Relaxed structures from a DFT study of the reaction PH2* → PH* + H* (decomposition of an adsorbed fragment; the group's H moves to a surface Ge atom that is two bonds from its site, and its P atom bonds to a surface Ge atom that is two bonds from its site) at the two atoms of one dimer (Ge-PH2 and Ge-H) on otherwise clean Ge(001)-2×1, strained by −1.5% in its plane

They can include metastable forms and reference structures, such as a clean host or a free molecule. Learned potentials proposed many of the starting structures, and made any amorphous part.

A slab (Ge112H35P), relaxed in r2SCAN+rVV10 with the first 64 atoms held:
148
Lattice="15.761 0 0 0 15.761 0 0 0 25" pbc="T T F"
H 1.97 0.81 6
H 5.91 0.81 6
H 9.851 0.81 6
H 13.791 0.81 6
H 1.97 3.13 6
H 5.91 3.13 6
H 9.851 3.13 6
H 13.791 3.13 6
H 1.97 4.751 6
H 5.91 4.751 6
H 9.851 4.751 6
H 13.791 4.751 6
H 1.97 7.07 6
H 5.91 7.07 6
H 9.851 7.07 6
H 13.791 7.07 6
H 1.97 8.691 6
H 5.91 8.691 6
H 9.851 8.691 6
H 13.791 8.691 6
H 1.97 11.01 6
H 5.91 11.01 6
H 9.851 11.01 6
H 13.791 11.01 6
H 1.97 12.631 6
H 5.91 12.631 6
H 9.851 12.631 6
H 13.791 12.631 6
H 1.97 14.951 6
H 5.91 14.951 6
H 9.851 14.951 6
H 13.791 14.951 6
Ge 1.97 1.97 7.013
Ge 5.91 1.97 7.013
Ge 9.851 1.97 7.013
Ge 13.791 1.97 7.013
Ge 1.97 5.91 7.013
Ge 5.91 5.91 7.013
Ge 9.851 5.91 7.013
Ge 13.791 5.91 7.013
Ge 1.97 9.851 7.013
Ge 5.91 9.851 7.013
Ge 9.851 9.851 7.013
Ge 13.791 9.851 7.013
Ge 1.97 13.791 7.013
Ge 5.91 13.791 7.013
Ge 9.851 13.791 7.013
Ge 13.791 13.791 7.013
Ge 0 1.97 8.442
Ge 3.94 1.97 8.442
Ge 7.88 1.97 8.442
Ge 11.821 1.97 8.442
Ge 0 5.91 8.442
Ge 3.94 5.91 8.442
Ge 7.88 5.91 8.442
Ge 11.821 5.91 8.442
Ge 0 9.851 8.442
Ge 3.94 9.851 8.442
Ge 7.88 9.851 8.442
Ge 11.821 9.851 8.442
Ge 0 13.791 8.442
Ge 3.94 13.791 8.442
Ge 7.88 13.791 8.442
Ge 11.821 13.791 8.442
Ge 11.866 3.92 9.845
Ge 11.903 7.898 9.842
Ge 3.997 0.004 9.879
Ge 7.862 0.001 9.874
Ge 11.846 0.009 9.893
Ge 15.727 0.002 9.873
Ge 3.948 3.932 9.856
Ge 7.833 3.936 9.858
Ge 15.711 3.937 9.866
Ge 3.992 7.89 9.857
Ge 7.865 7.886 9.856
Ge 15.758 7.883 9.864
Ge 3.964 11.817 9.879
Ge 7.825 11.819 9.882
Ge 11.81 11.812 9.883
Ge 15.695 11.821 9.871
Ge 1.983 0 11.208
Ge 1.949 3.941 11.213
Ge 9.857 3.878 11.158
Ge 2.002 7.882 11.214
Ge 9.9 7.93 11.15
Ge 1.941 11.823 11.209
Ge 9.839 0.023 11.268
Ge 5.88 3.921 11.349
Ge 9.806 11.784 11.265
Ge 5.945 0.004 11.401
Ge 13.795 0.011 11.401
Ge 13.778 3.923 11.379
Ge 5.926 7.914 11.357
Ge 13.828 7.885 11.368
Ge 5.895 11.81 11.413
Ge 13.749 11.825 11.386
Ge 10.002 5.906 12.391
Ge 1.951 1.968 12.616
Ge 2.005 5.91 12.622
Ge 1.958 9.854 12.618
Ge 1.962 13.792 12.617
Ge 9.836 13.781 12.636
Ge 9.808 2 12.699
Ge 9.773 9.802 12.686
Ge 5.881 5.913 12.753
Ge 13.844 5.91 12.82
Ge 5.904 1.989 12.88
Ge 13.748 1.975 12.893
Ge 5.933 9.838 12.91
Ge 13.79 9.847 12.852
Ge 5.906 13.793 12.876
Ge 13.777 13.793 12.868
Ge 8.073 5.937 13.762
Ge 11.757 5.905 14.078
Ge 3.843 1.84 14.212
Ge 0.061 2.111 14.221
Ge 0.105 5.781 14.21
Ge 3.904 6.048 14.228
Ge 3.852 9.723 14.213
Ge 11.726 9.804 14.201
Ge 0.071 9.986 14.226
Ge 0.07 13.661 14.22
Ge 7.956 13.659 14.241
Ge 3.85 13.929 14.223
Ge 11.73 13.939 14.24
Ge 11.675 1.901 14.257
Ge 7.898 2.112 14.36
Ge 7.951 9.867 14.371
Ge 0.971 0.007 15.022
Ge 2.969 3.951 15.02
Ge 0.992 7.885 15.023
Ge 2.947 11.824 15.024
Ge 10.784 11.86 15.069
Ge 8.893 15.758 15.095
Ge 11.118 3.985 15.416
Ge 8.641 4.29 15.435
Ge 8.563 7.623 15.423
Ge 11.052 7.801 15.424
Ge 3.35 0.007 15.862
Ge 11.27 0.026 15.877
Ge 0.589 3.949 15.859
Ge 3.375 7.891 15.861
Ge 0.569 11.826 15.863
Ge 8.426 11.815 15.908
H 6.654 5.922 16.735
H 11.65 7.755 16.839
H 11.66 4.094 16.851
P 8.024 5.942 17.14

A slab (Ge112H37P), relaxed in r2SCAN+rVV10 with the first 64 atoms held:
150
Lattice="15.761 0 0 0 15.761 0 0 0 25" pbc="T T F"
H 1.97 0.81 6
H 5.91 0.81 6
H 9.851 0.81 6
H 13.791 0.81 6
H 1.97 3.13 6
H 5.91 3.13 6
H 9.851 3.13 6
H 13.791 3.13 6
H 1.97 4.751 6
H 5.91 4.751 6
H 9.851 4.751 6
H 13.791 4.751 6
H 1.97 7.07 6
H 5.91 7.07 6
H 9.851 7.07 6
H 13.791 7.07 6
H 1.97 8.691 6
H 5.91 8.691 6
H 9.851 8.691 6
H 13.791 8.691 6
H 1.97 11.01 6
H 5.91 11.01 6
H 9.851 11.01 6
H 13.791 11.01 6
H 1.97 12.631 6
H 5.91 12.631 6
H 9.851 12.631 6
H 13.791 12.631 6
H 1.97 14.951 6
H 5.91 14.951 6
H 9.851 14.951 6
H 13.791 14.951 6
Ge 1.97 1.97 7.013
Ge 5.91 1.97 7.013
Ge 9.851 1.97 7.013
Ge 13.791 1.97 7.013
Ge 1.97 5.91 7.013
Ge 5.91 5.91 7.013
Ge 9.851 5.91 7.013
Ge 13.791 5.91 7.013
Ge 1.97 9.851 7.013
Ge 5.91 9.851 7.013
Ge 9.851 9.851 7.013
Ge 13.791 9.851 7.013
Ge 1.97 13.791 7.013
Ge 5.91 13.791 7.013
Ge 9.851 13.791 7.013
Ge 13.791 13.791 7.013
Ge 0 1.97 8.442
Ge 3.94 1.97 8.442
Ge 7.88 1.97 8.442
Ge 11.821 1.97 8.442
Ge 0 5.91 8.442
Ge 3.94 5.91 8.442
Ge 7.88 5.91 8.442
Ge 11.821 5.91 8.442
Ge 0 9.851 8.442
Ge 3.94 9.851 8.442
Ge 7.88 9.851 8.442
Ge 11.821 9.851 8.442
Ge 0 13.791 8.442
Ge 3.94 13.791 8.442
Ge 7.88 13.791 8.442
Ge 11.821 13.791 8.442
Ge 3.997 -0.001 9.867
Ge 15.741 0.001 9.869
Ge 3.951 3.938 9.862
Ge 7.843 3.943 9.872
Ge 11.83 3.941 9.868
Ge 15.708 3.937 9.862
Ge 3.998 7.881 9.868
Ge 7.853 7.881 9.861
Ge 11.872 7.88 9.866
Ge 15.745 7.881 9.867
Ge 3.956 11.823 9.863
Ge 7.834 11.82 9.876
Ge 11.824 11.821 9.869
Ge 15.71 11.825 9.861
Ge 7.867 15.758 9.864
Ge 11.878 15.759 9.871
Ge 1.994 0.001 11.208
Ge 9.873 0.001 11.214
Ge 1.945 3.94 11.211
Ge 9.836 3.971 11.24
Ge 1.995 7.882 11.21
Ge 9.863 7.876 11.195
Ge 1.947 11.82 11.209
Ge 9.829 11.788 11.245
Ge 13.815 0.007 11.391
Ge 5.886 3.935 11.358
Ge 13.77 3.922 11.364
Ge 5.932 7.886 11.385
Ge 13.812 7.876 11.377
Ge 5.882 11.825 11.374
Ge 13.769 11.838 11.357
Ge 5.939 15.753 11.376
Ge 1.97 1.969 12.618
Ge 9.887 1.972 12.6
Ge 1.971 5.912 12.617
Ge 9.847 5.957 12.634
Ge 9.811 9.803 12.638
Ge 1.971 9.852 12.62
Ge 1.971 13.791 12.612
Ge 9.851 13.784 12.627
Ge 5.894 1.969 12.833
Ge 5.898 5.89 12.83
Ge 13.805 5.889 12.825
Ge 5.917 9.871 12.85
Ge 13.816 9.873 12.814
Ge 13.776 1.972 12.869
Ge 5.908 13.79 12.858
Ge 13.795 13.79 12.856
Ge 11.747 5.903 14.147
Ge 11.76 9.852 14.139
Ge 3.863 1.836 14.219
Ge 11.711 1.881 14.212
Ge 7.966 1.995 14.153
Ge 0.073 2.106 14.214
Ge 0.074 5.772 14.21
Ge 7.955 5.91 14.157
Ge 3.867 6.046 14.212
Ge 3.871 9.718 14.211
Ge 0.074 9.988 14.214
Ge 7.958 9.95 14.213
Ge 7.954 13.643 14.23
Ge 0.082 13.656 14.215
Ge 3.86 13.924 14.215
Ge 11.752 13.948 14.231
Ge 0.98 0.003 15.017
Ge 2.961 3.944 15.016
Ge 0.969 7.878 15.012
Ge 2.96 11.817 15.016
Ge 8.916 15.714 15.047
Ge 10.789 11.884 15.058
Ge 11.132 3.921 15.423
Ge 8.645 3.951 15.441
Ge 8.012 7.907 15.536
Ge 11.644 7.882 15.558
Ge 11.294 0.036 15.861
Ge 0.581 3.94 15.856
Ge 3.356 7.883 15.852
Ge 0.579 11.821 15.859
Ge 8.411 11.793 15.863
Ge 3.36 15.759 15.858
H 6.78 7.882 16.465
H 12.892 7.907 16.463
H 8.07 3.928 16.867
H 11.648 3.964 16.872
P 9.826 8.037 17.009
H 9.833 6.651 17.344

A slab (Ge112H35P), relaxed in r2SCAN+rVV10 with the first 64 atoms held:
148
Lattice="15.761 0 0 0 15.761 0 0 0 25" pbc="T T F"
H 1.97 0.81 6
H 5.91 0.81 6
H 9.851 0.81 6
H 13.791 0.81 6
H 1.97 3.13 6
H 5.91 3.13 6
H 9.851 3.13 6
H 13.791 3.13 6
H 1.97 4.751 6
H 5.91 4.751 6
H 9.851 4.751 6
H 13.791 4.751 6
H 1.97 7.07 6
H 5.91 7.07 6
H 9.851 7.07 6
H 13.791 7.07 6
H 1.97 8.691 6
H 5.91 8.691 6
H 9.851 8.691 6
H 13.791 8.691 6
H 1.97 11.01 6
H 5.91 11.01 6
H 9.851 11.01 6
H 13.791 11.01 6
H 1.97 12.631 6
H 5.91 12.631 6
H 9.851 12.631 6
H 13.791 12.631 6
H 1.97 14.951 6
H 5.91 14.951 6
H 9.851 14.951 6
H 13.791 14.951 6
Ge 1.97 1.97 7.013
Ge 5.91 1.97 7.013
Ge 9.851 1.97 7.013
Ge 13.791 1.97 7.013
Ge 1.97 5.91 7.013
Ge 5.91 5.91 7.013
Ge 9.851 5.91 7.013
Ge 13.791 5.91 7.013
Ge 1.97 9.851 7.013
Ge 5.91 9.851 7.013
Ge 9.851 9.851 7.013
Ge 13.791 9.851 7.013
Ge 1.97 13.791 7.013
Ge 5.91 13.791 7.013
Ge 9.851 13.791 7.013
Ge 13.791 13.791 7.013
Ge 0 1.97 8.442
Ge 3.94 1.97 8.442
Ge 7.88 1.97 8.442
Ge 11.821 1.97 8.442
Ge 0 5.91 8.442
Ge 3.94 5.91 8.442
Ge 7.88 5.91 8.442
Ge 11.821 5.91 8.442
Ge 0 9.851 8.442
Ge 3.94 9.851 8.442
Ge 7.88 9.851 8.442
Ge 11.821 9.851 8.442
Ge 0 13.791 8.442
Ge 3.94 13.791 8.442
Ge 7.88 13.791 8.442
Ge 11.821 13.791 8.442
Ge 4.007 0 9.872
Ge 11.878 0 9.877
Ge 15.744 0.002 9.871
Ge 3.944 3.934 9.857
Ge 7.836 3.944 9.878
Ge 11.821 3.947 9.879
Ge 15.704 3.935 9.86
Ge 3.995 7.879 9.866
Ge 7.852 7.88 9.856
Ge 11.871 7.878 9.87
Ge 15.744 7.88 9.863
Ge 3.954 11.824 9.858
Ge 7.834 11.821 9.871
Ge 11.836 11.818 9.866
Ge 15.715 11.826 9.858
Ge 7.873 15.758 9.869
Ge 2 0.003 11.208
Ge 9.876 0.013 11.227
Ge 1.939 3.934 11.207
Ge 1.992 7.879 11.208
Ge 9.852 7.861 11.201
Ge 1.95 11.822 11.207
Ge 9.835 11.808 11.23
Ge 9.822 3.962 11.265
Ge 5.95 0.001 11.388
Ge 13.818 0.014 11.394
Ge 5.871 3.912 11.353
Ge 13.77 3.916 11.363
Ge 5.936 7.872 11.378
Ge 13.814 7.873 11.376
Ge 5.879 11.838 11.363
Ge 13.778 11.845 11.355
Ge 1.974 1.969 12.623
Ge 9.881 1.972 12.641
Ge 1.967 5.908 12.61
Ge 9.845 9.808 12.612
Ge 1.975 9.851 12.611
Ge 1.977 13.792 12.612
Ge 9.852 13.783 12.63
Ge 9.853 5.968 12.683
Ge 5.893 5.87 12.811
Ge 13.806 5.883 12.819
Ge 5.894 9.87 12.812
Ge 13.834 9.876 12.801
Ge 5.936 1.969 12.863
Ge 13.766 1.976 12.881
Ge 5.92 13.791 12.861
Ge 13.801 13.796 12.854
Ge 11.78 9.875 14.126
Ge 3.879 1.834 14.213
Ge 11.71 1.927 14.239
Ge 0.071 2.108 14.215
Ge 7.984 2.129 14.23
Ge 7.902 5.644 14.208
Ge 0.075 5.766 14.21
Ge 11.767 5.854 14.176
Ge 3.866 6.03 14.195
Ge 3.871 9.72 14.203
Ge 0.087 9.988 14.213
Ge 7.936 10.02 14.172
Ge 0.088 13.661 14.213
Ge 7.967 13.669 14.236
Ge 3.869 13.927 14.214
Ge 11.762 13.977 14.228
Ge 0.985 0.008 15.016
Ge 8.89 0.019 15.017
Ge 2.963 3.932 15.014
Ge 0.981 7.873 15.002
Ge 2.968 11.822 15.014
Ge 8.277 7.835 15.125
Ge 10.814 11.91 15.051
Ge 11.028 3.923 15.481
Ge 11.716 7.884 15.517
Ge 11.264 0.053 15.845
Ge 3.372 7.873 15.836
Ge 3.365 0.002 15.855
Ge 0.583 3.938 15.858
Ge 8.493 3.915 15.93
Ge 0.587 11.824 15.856
Ge 8.435 11.808 15.874
H 12.885 7.95 16.523
H 11.766 3.969 16.838
P 9.778 7.917 16.862
H 9.784 6.503 17.06
